Relaxed structures from a DFT study of the As vacancy at the As core of the 90° Shockley partial in GaAs (F-43m)

They can include metastable forms and reference structures, such as a clean host or a free molecule. Learned potentials proposed many of the starting structures, and made any amorphous part.

The defect in the dipole's cell (As287Ga288, charge +1), relaxed in r2SCAN:
575
Lattice="19.6274 -19.6999 0.0151 21.968 19.6999 -0.0305 0 0 16.0337" pbc="T T T"
As 20.429 -16.827 0.023
Ga 22.718 -15.997 0.019
As 15.682 -13.527 0.018
As 22.615 -13.544 0.011
Ga 17.998 -12.707 0.017
As 10.985 -10.246 0.021
As 17.969 -10.245 0.011
Ga 20.287 -9.43 0.006
As 20.324 -6.97 0.004
Ga 29.455 -6.294 -0.005
Ga 8.599 -6.131 0.02
Ga 15.703 -6.14 0.002
Ga 22.642 -6.148 -0.001
As 8.506 -3.667 0.023
As 15.829 -3.681 -0.003
As 22.772 -3.688 -0.005
Ga 3.807 -2.877 0.023
Ga 18.191 -2.866 -0.001
As 18.538 -0.421 -0.002
As 38.118 -0.423 0.025
Ga 1.1 0.417 0.032
As 35.451 2.847 0.009
As 21.157 2.875 -0.011
As 14.359 3.001 -0.007
Ga 30.64 3.644 0.039
Ga 23.497 3.702 -0.013
Ga 37.757 3.713 -0.001
Ga 16.65 3.758 -0.007
As 30.616 6.119 0.013
As 16.713 6.192 0.003
As 23.596 6.159 -0.008
Ga 19.01 7 -0.006
Ga 25.932 6.96 -0.003
Ga 32.951 6.966 0
As 12.13 9.412 -0.015
As 19.023 9.447 0.005
As 25.956 9.426 -0.002
Ga 14.422 10.223 0.028
Ga 28.283 10.243 0.011
Ga 21.324 10.267 -0.004
As 21.277 12.724 0.001
As 28.25 12.714 -0.001
Ga 16.661 13.512 0.018
Ga 23.583 13.538 -0.004
As 23.467 15.997 -0.006
Ga 18.817 16.825 0.016
As 36.179 -3.737 0.054
Ga 31.741 -3.426 0.125
As 3.456 -0.422 0.076
Ga 7.895 0.419 0.075
Ga 35.761 0.38 0.057
As 14.382 12.669 0.073
Ga 13.904 0.618 0.245
Ga 31.928 0.299 1.177
Ga 11.629 0.615 1.331
As 12.236 -3.575 1.864
As 29.259 -0.526 1.861
Ga 24.372 0.413 1.922
As 10.971 2.933 1.903
Ga 8.703 7.012 1.949
As 16.979 -16.811 2.03
Ga 19.279 -15.982 2.028
As 19.169 -13.529 2.019
As 26.043 -13.506 1.992
Ga 14.487 -12.725 2.023
Ga 21.471 -12.709 2.013
As 21.439 -10.254 2.008
As 28.305 -10.259 1.987
As 14.476 -10.247 2.013
Ga 30.615 -9.502 1.999
Ga 9.82 -9.403 2.033
Ga 16.806 -9.424 2.017
Ga 23.74 -9.428 2.006
As 30.589 -7.074 2.003
As 16.844 -6.957 2.019
As 23.775 -6.974 2
As 9.828 -6.907 2.02
Ga 26.082 -6.161 1.997
Ga 12.175 -6.064 1.95
Ga 19.18 -6.147 2.01
As 5.02 -3.681 2.035
As 19.311 -3.686 2.012
As 26.204 -3.705 1.981
Ga 21.652 -2.854 1.994
Ga 28.519 -2.884 2.001
Ga 14.675 -2.821 1.982
Ga 35.027 -2.847 2.028
As 34.446 -0.455 1.978
As 21.999 -0.409 1.975
Ga 17.496 0.43 2.018
Ga 39.254 0.433 2.004
As 31.849 2.693 1.989
As 4.236 2.871 2.009
As 17.724 2.882 1.998
As 24.669 2.863 1.972
Ga 27.061 3.637 1.966
Ga 34.193 3.624 1.992
Ga 20.036 3.707 1.994
Ga 6.489 3.758 1.968
Ga 13.218 3.824 1.974
As 27.111 6.114 1.989
As 34.129 6.11 1.996
As 13.272 6.241 2.001
As 20.135 6.162 1.998
Ga 29.463 6.913 2.039
Ga 15.577 6.996 2.006
Ga 22.448 6.986 1.995
As 15.577 9.433 2.021
As 22.476 9.445 2
As 29.472 9.41 2.014
Ga 17.869 10.258 2.007
Ga 24.794 10.26 2.001
As 17.819 12.707 2.014
As 24.76 12.724 2.002
Ga 20.109 13.536 2.004
Ga 27.079 13.553 2.005
As 19.99 15.989 2.006
Ga 22.274 16.816 1.995
As 21.956 19.274 1.998
Ga 32.848 -6.209 2.092
Ga 7.34 -2.813 2.067
As 15.189 -0.402 2.062
Ga 4.631 0.426 2.07
As 32.778 -3.724 2.248
As 7.022 -0.356 2.206
As 11.761 -0.369 3.67
Ga 27.892 0.323 3.793
Ga 11.17 -2.769 3.921
As 25.492 -0.432 3.905
Ga 35.708 0.42 3.913
Ga 9.86 3.808 3.936
As 9.847 6.235 3.947
As 20.434 -16.823 4.032
Ga 22.722 -15.99 4.027
As 15.685 -13.531 4.024
As 22.615 -13.541 4.018
Ga 18.001 -12.71 4.022
Ga 24.904 -12.719 4.009
As 10.984 -10.273 4.028
As 17.975 -10.251 4.016
As 24.863 -10.275 4.007
Ga 27.157 -9.475 3.996
Ga 13.304 -9.395 4.01
Ga 20.291 -9.434 4.012
As 20.331 -6.976 4.007
As 27.157 -7.044 4.001
As 13.324 -6.902 3.988
Ga 29.461 -6.318 4.014
Ga 15.68 -6.113 4.02
Ga 22.645 -6.147 4.001
Ga 8.67 -6.024 4.03
As 29.458 -3.912 3.999
As 22.777 -3.692 3.989
As 36.189 -3.716 4.015
As 15.778 -3.643 4.028
As 8.691 -3.51 4.035
Ga 3.78 -2.889 4.028
Ga 25.099 -2.866 3.973
Ga 18.163 -2.848 4.011
As 3.444 -0.431 4.029
As 38.095 -0.41 3.975
Ga 1.115 0.424 4.014
Ga 20.888 0.425 4.002
As 28.219 2.771 3.974
As 14.297 2.884 3.961
As 21.17 2.875 3.991
As 35.429 2.874 4.004
As 7.575 2.989 3.993
Ga 16.595 3.7 3.998
Ga 23.514 3.696 3.974
Ga 37.75 3.71 3.999
As 30.644 5.982 4.023
As 16.686 6.153 4.007
As 23.608 6.159 3.99
Ga 32.947 6.928 4.006
Ga 12.14 7.024 4.002
Ga 18.989 6.974 4
Ga 25.946 6.966 3.987
As 12.127 9.449 4.005
As 19.01 9.427 4.005
As 25.977 9.441 3.997
Ga 14.426 10.236 4.017
Ga 21.312 10.255 4.004
Ga 28.309 10.279 4.006
As 14.397 12.677 4.048
As 21.266 12.712 4.006
As 28.306 12.769 4.002
Ga 16.669 13.534 4.01
Ga 23.571 13.528 4.002
As 23.448 15.985 4
Ga 18.823 16.838 3.998
As 18.523 -0.403 4.058
Ga 14.066 0.419 4.056
Ga 30.661 3.426 4.062
Ga 31.596 -2.884 4.321
Ga 8.049 0.603 4.27
As 31.093 -0.503 4.765
Ga 10.319 0.606 5.352
As 28.861 -0.652 5.804
Ga 24.386 0.419 5.928
As 10.948 2.926 5.916
As 16.961 -16.818 6.039
Ga 19.267 -15.992 6.036
As 19.161 -13.537 6.03
As 26.043 -13.504 6.026
Ga 14.508 -12.703 6.026
Ga 21.465 -12.72 6.025
As 21.429 -10.266 6.019
As 28.308 -10.258 6
As 14.486 -10.233 6.012
Ga 30.609 -9.477 6.027
Ga 9.819 -9.413 6.028
Ga 16.815 -9.422 6.018
Ga 23.729 -9.444 6.009
As 30.605 -7.052 6.032
As 16.854 -6.96 6.01
As 23.749 -6.997 6.009
As 9.826 -6.916 6.031
Ga 26.052 -6.205 6.005
Ga 12.171 -6.066 6.011
Ga 19.188 -6.147 6.008
As 26.114 -3.765 6.001
As 4.996 -3.707 6.024
As 19.321 -3.69 6.001
As 12.225 -3.571 6.007
Ga 28.411 -3.038 5.985
Ga 21.663 -2.858 5.991
Ga 35.078 -2.909 6.037
Ga 7.308 -2.835 6.021
As 34.8 -0.457 5.986
As 22.03 -0.415 5.982
Ga 39.257 0.427 5.973
As 4.23 2.882 6.018
As 17.708 2.873 6.003
As 24.656 2.868 5.977
Ga 13.24 3.727 5.971
Ga 20.031 3.696 5.992
Ga 27.029 3.653 5.955
Ga 34.248 3.68 6.04
Ga 6.497 3.759 6.023
As 27.104 6.123 5.987
As 34.161 6.147 6.015
As 13.261 6.171 5.989
As 20.13 6.155 6.002
Ga 29.46 6.904 5.997
Ga 8.707 7.007 5.967
Ga 15.557 6.984 6.006
Ga 22.448 6.975 5.994
As 15.566 9.429 6.02
As 22.472 9.435 6.004
As 29.471 9.403 6.002
Ga 17.864 10.245 6.005
Ga 24.791 10.246 6
As 17.82 12.693 6.003
As 24.75 12.71 6.004
Ga 20.106 13.537 6.008
Ga 27.068 13.532 6
As 19.987 15.993 6.002
Ga 22.274 16.822 6.004
As 21.981 19.284 5.994
Ga 32.893 -6.259 6.085
Ga 14.639 -2.792 6.054
As 6.771 -0.415 6.105
Ga 4.473 0.428 6.055
Ga 17.343 0.429 6.059
As 31.947 2.769 6.146
As 32.866 -3.836 6.153
As 14.942 -0.34 6.191
Ga 32.523 0.35 6.492
As 10.186 -0.4 7.676
Ga 10.823 -2.797 7.922
As 25.499 -0.426 7.928
Ga 27.893 0.393 7.877
Ga 35.924 0.387 7.949
Ga 9.873 3.775 7.933
As 20.43 -16.826 8.043
Ga 22.719 -15.993 8.038
As 15.679 -13.531 8.037
As 22.621 -13.539 8.029
Ga 17.997 -12.709 8.035
Ga 24.902 -12.68 8.019
As 10.982 -10.261 8.039
As 17.967 -10.249 8.028
As 24.876 -10.239 8.015
Ga 13.312 -9.422 8.019
Ga 20.284 -9.432 8.023
Ga 27.179 -9.439 8.003
As 20.319 -6.973 8.019
As 27.198 -6.994 8.008
As 13.352 -6.945 7.994
Ga 22.636 -6.151 8.013
Ga 29.503 -6.204 8.028
Ga 8.596 -6.134 8.034
Ga 15.7 -6.143 8.017
As 29.567 -3.754 8.017
As 36.218 -3.785 8.024
As 8.504 -3.669 8.04
As 15.828 -3.683 8.011
As 22.755 -3.691 8.008
Ga 3.802 -2.879 8.04
Ga 18.191 -2.866 8.009
Ga 25.076 -2.865 7.996
As 18.546 -0.421 8.003
As 38.228 -0.434 8.011
Ga 20.884 0.426 7.971
As 28.2 2.834 7.964
As 35.449 2.826 8.039
As 7.626 2.885 8.005
As 21.161 2.874 7.996
As 14.362 3 8.007
Ga 23.502 3.697 7.982
Ga 37.754 3.71 8.026
Ga 16.651 3.761 8.004
As 30.612 6.086 8.03
As 9.84 6.205 7.964
As 16.712 6.197 8.009
As 23.598 6.155 7.998
Ga 32.945 6.945 8.016
Ga 12.141 6.981 7.991
Ga 19.01 7.003 8.007
Ga 25.936 6.953 7.994
As 12.134 9.408 7.998
As 25.955 9.42 8.005
As 19.018 9.451 8.014
Ga 14.428 10.215 8.035
Ga 28.285 10.23 8.008
Ga 21.322 10.267 8.009
As 21.272 12.723 8.013
As 28.249 12.705 8.007
Ga 16.682 13.478 8.016
Ga 23.579 13.537 8.01
As 23.462 15.996 8.01
Ga 18.841 16.803 8.02
As 3.456 -0.423 8.098
Ga 1.102 0.418 8.06
Ga 7.891 0.417 8.093
Ga 30.607 3.598 8.062
As 14.399 12.651 8.073
Ga 31.879 -3.01 8.221
Ga 13.906 0.617 8.261
As 32.45 -0.638 8.785
Ga 11.633 0.613 9.342
As 34.722 -0.613 9.842
As 12.237 -3.574 9.879
Ga 24.32 0.424 9.928
As 10.972 2.93 9.918
Ga 19.28 -15.987 10.049
As 19.166 -13.535 10.037
As 26.042 -13.509 10.008
Ga 14.467 -12.75 10.041
Ga 21.468 -12.714 10.03
As 14.464 -10.265 10.031
As 21.434 -10.26 10.024
As 28.303 -10.265 10.003
Ga 30.614 -9.518 10.011
Ga 9.819 -9.402 10.045
Ga 16.796 -9.436 10.034
Ga 23.735 -9.435 10.02
As 30.603 -7.096 10.013
As 16.836 -6.966 10.035
As 23.761 -6.984 10.015
As 9.828 -6.906 10.034
Ga 19.171 -6.153 10.024
Ga 26.066 -6.178 10.005
Ga 12.175 -6.063 9.966
As 5.016 -3.685 10.05
As 19.297 -3.691 10.027
As 26.156 -3.723 9.999
Ga 21.633 -2.858 10.006
Ga 28.46 -2.938 10.001
Ga 14.678 -2.819 9.997
As 28.784 -0.485 9.95
As 21.965 -0.41 9.988
Ga 17.507 0.431 10.03
Ga 39.248 0.427 10.043
As 4.235 2.869 10.027
As 17.727 2.884 10.011
As 24.646 2.869 9.987
Ga 34.152 3.56 10.037
Ga 20.04 3.706 10.006
Ga 27.025 3.658 9.99
Ga 6.488 3.755 9.984
Ga 13.22 3.82 9.988
As 27.097 6.128 10.004
As 34.102 6.066 10.018
As 13.274 6.235 10.014
As 20.135 6.163 10.011
Ga 29.444 6.932 10.036
Ga 8.7 7.006 9.964
Ga 15.582 6.987 10.02
Ga 22.451 6.982 10.007
As 15.582 9.42 10.032
As 22.473 9.442 10.015
As 29.466 9.422 10.023
Ga 17.872 10.251 10.027
Ga 24.794 10.255 10.013
As 17.823 12.699 10.035
As 24.757 12.721 10.017
Ga 20.112 13.528 10.025
Ga 27.077 13.549 10.016
As 19.992 15.982 10.028
Ga 22.275 16.812 10.018
As 21.952 19.27 10.03
As 16.979 -16.819 10.053
Ga 32.884 -6.304 10.122
Ga 35.103 -3.03 10.052
Ga 7.337 -2.815 10.083
As 15.198 -0.401 10.076
Ga 4.625 0.423 10.093
As 31.706 2.764 10.132
As 32.851 -3.881 10.247
As 7.018 -0.359 10.224
Ga 31.026 0.388 10.472
As 11.765 -0.367 11.682
Ga 11.173 -2.767 11.935
Ga 27.634 0.395 11.895
Ga 9.86 3.802 11.95
Ga 22.723 -15.993 12.044
As 15.67 -13.548 12.042
As 22.612 -13.546 12.034
Ga 17.99 -12.722 12.038
Ga 24.902 -12.725 12.026
As 10.982 -10.266 12.044
As 17.965 -10.262 12.033
As 24.857 -10.282 12.022
Ga 27.152 -9.488 12.009
Ga 13.303 -9.394 12.026
Ga 20.282 -9.443 12.028
As 27.146 -7.057 12.01
As 20.318 -6.984 12.023
As 13.323 -6.902 12.004
Ga 29.456 -6.357 12.009
Ga 22.629 -6.156 12.015
Ga 15.679 -6.113 12.037
Ga 8.671 -6.021 12.045
As 29.444 -3.946 11.98
As 22.743 -3.7 12.007
As 15.777 -3.643 12.046
As 8.692 -3.508 12.05
Ga 3.779 -2.893 12.048
Ga 25.056 -2.878 11.992
Ga 18.16 -2.848 12.031
As 25.335 -0.426 11.97
As 38.033 -0.43 11.994
Ga 1.101 0.417 12.05
Ga 20.883 0.426 12.031
Ga 35.621 0.396 12.019
As 28.152 2.818 12.02
As 35.407 2.848 12.035
As 14.3 2.884 11.977
As 21.165 2.876 12.012
As 7.575 2.985 12.008
Ga 16.599 3.699 12.015
Ga 23.506 3.698 12.002
Ga 37.742 3.691 12.016
As 9.846 6.227 11.961
As 16.688 6.151 12.026
As 23.605 6.161 12.01
Ga 32.941 6.937 12.026
Ga 12.14 7.009 12.016
Ga 18.992 6.973 12.02
Ga 25.941 6.971 12.012
As 12.13 9.43 12.017
As 19.009 9.428 12.03
As 25.974 9.445 12.016
Ga 14.441 10.183 12.047
Ga 21.313 10.252 12.024
Ga 28.303 10.288 12.02
As 21.264 12.71 12.031
As 28.304 12.775 12.016
Ga 23.57 13.525 12.022
As 23.446 15.983 12.024
Ga 18.833 16.823 12.029
As 20.436 -16.828 12.051
As 36.214 -3.755 12.088
As 3.435 -0.435 12.054
As 18.521 -0.403 12.079
Ga 14.071 0.419 12.07
Ga 30.572 3.608 12.123
As 30.597 6.095 12.071
As 14.424 12.608 12.076
Ga 16.682 13.497 12.053
Ga 31.633 -3.031 12.217
Ga 8.051 0.599 12.285
As 31.121 -0.642 12.787
Ga 10.322 0.606 13.367
As 28.823 -0.648 13.749
Ga 28.379 -3.045 13.93
As 10.949 2.925 13.932
As 19.156 -13.543 14.045
As 26.04 -13.51 14.042
Ga 14.5 -12.709 14.044
Ga 21.46 -12.725 14.04
As 21.423 -10.271 14.035
As 28.302 -10.272 14.013
As 14.482 -10.237 14.027
Ga 30.607 -9.506 14.035
Ga 9.819 -9.401 14.046
Ga 16.812 -9.425 14.035
Ga 23.722 -9.45 14.023
As 30.593 -7.082 14.034
As 16.852 -6.963 14.028
As 23.739 -7.002 14.021
As 9.828 -6.907 14.047
Ga 26.04 -6.214 14.009
Ga 12.173 -6.061 14.027
Ga 19.185 -6.15 14.028
As 26.089 -3.77 14.007
As 4.999 -3.707 14.042
As 19.316 -3.692 14.023
As 12.227 -3.568 14.023
Ga 21.656 -2.86 14.023
Ga 7.311 -2.836 14.037
As 22.003 -0.415 14.03
Ga 24.343 0.432 14.021
Ga 39.183 0.415 14.018
As 4.231 2.879 14.035
As 17.707 2.873 14.024
As 24.639 2.877 14.016
Ga 13.241 3.725 13.988
Ga 20.03 3.695 14.016
Ga 27.008 3.669 14.021
Ga 6.497 3.755 14.039
As 27.092 6.139 14.024
As 34.149 6.143 14.031
As 13.262 6.169 14.009
As 20.131 6.154 14.023
Ga 8.705 6.995 13.981
Ga 15.561 6.971 14.034
Ga 22.448 6.975 14.017
As 22.473 9.435 14.024
As 29.46 9.445 14.032
Ga 17.865 10.242 14.037
Ga 24.792 10.247 14.022
As 24.752 12.71 14.023
Ga 20.106 13.539 14.036
Ga 27.07 13.532 14.019
As 19.983 15.997 14.041
Ga 22.27 16.824 14.03
As 21.935 19.281 14.02
As 16.959 -16.824 14.053
Ga 19.267 -15.998 14.05
Ga 32.892 -6.33 14.085
As 32.874 -3.881 14.113
Ga 35.075 -2.894 14.085
Ga 14.64 -2.79 14.073
As 34.647 -0.464 14.083
As 6.775 -0.416 14.123
Ga 4.477 0.426 14.071
Ga 17.343 0.43 14.081
As 31.888 2.799 14.114
Ga 34.212 3.672 14.06
Ga 29.43 6.967 14.051
As 15.572 9.413 14.058
As 17.82 12.693 14.054
As 14.942 -0.338 14.209
Ga 32.341 0.366 14.657
As 10.191 -0.399 15.693
Ga 10.826 -2.796 15.939
Ga 9.874 3.776 15.95
Ga 24.895 -12.69 16.035
As 24.861 -10.253 16.031
Ga 27.163 -9.469 16.018
Ga 13.316 -9.414 16.035
As 27.154 -7.032 16.019
As 13.355 -6.939 16.011
As 29.424 -3.844 15.994
Ga 25.096 -2.854 16.025
As 25.571 -0.425 15.958
Ga 28.029 0.341 15.972
Ga 20.872 0.427 16.015
As 28.24 2.814 15.983
As 7.627 2.886 16.023
As 9.84 6.206 15.982
Ga 12.141 6.983 16.01
